Relaxed structures from a DFT study of the gas-phase ligand exchange CuCl + BH3 → CuH + BH2Cl

They can include metastable forms and fragments. Learned potentials proposed many of the starting structures.

An intermediate (1 B, 1 Cl, 1 Cu and 3 H atoms, singlet), relaxed in ωB97X-D3(BJ):
6
pbc="F F F"
Cu -0.099 -1.755 -0.001
Cl -0.995 -0.298 -1.41
B 0.111 0.462 0.123
H -0.647 1.101 0.793
H 0.579 -0.511 0.879
H 1.051 1.002 -0.384

The reactants' complex (1 B, 1 Cl, 1 Cu and 3 H atoms, singlet), relaxed in ωB97X-D3(BJ):
6
pbc="F F F"
Cu -0.351 0.093 0.95
Cl -1.078 0.28 2.906
B 0.354 -0.093 -0.956
H -0.753 -0.555 -0.707
H 0.766 -0.199 -2.062
H 1.062 0.473 -0.132
